Relaxed crystal structures

In5P3S3 (Pmm2), relaxed in r2SCAN+rVV10:
{"group": "Pmm2", "cell": {"a": 4.084, "b": 12.206, "c": 5.789}, "sites": [["In", "1a", 0, 0, 0], ["In", "2g", 0, 0.3456, 0.0117], ["In", "2h", 0.5, 0.1722, 0.5046], ["P", "1c", 0.5, 0, 0.2577], ["P", "2g", 0, 0.174, 0.761], ["S", "1b", 0, 0.5, 0.7552], ["S", "2h", 0.5, 0.3451, 0.2736]]}

In5P3S3 (Cm), relaxed in r2SCAN+rVV10:
{"group": "Cm", "cell": {"a": 7.011, "b": 12.226, "c": 7.083, "beta": 109.77}, "sites": [["In", "4b", 0, 0.3417, 0], ["In", "4b", 0.009, 0.165, 0.4822], ["In", "2a", 0.5042, 0, 0.4658], ["P", "2a", 0.327, 0, 0.0958], ["S", "4b", 0.3839, 0.3386, 0.1071], ["P", "4b", 0.3911, 0.1669, 0.6174], ["S", "2a", 0.8877, 0, 0.6176]]}
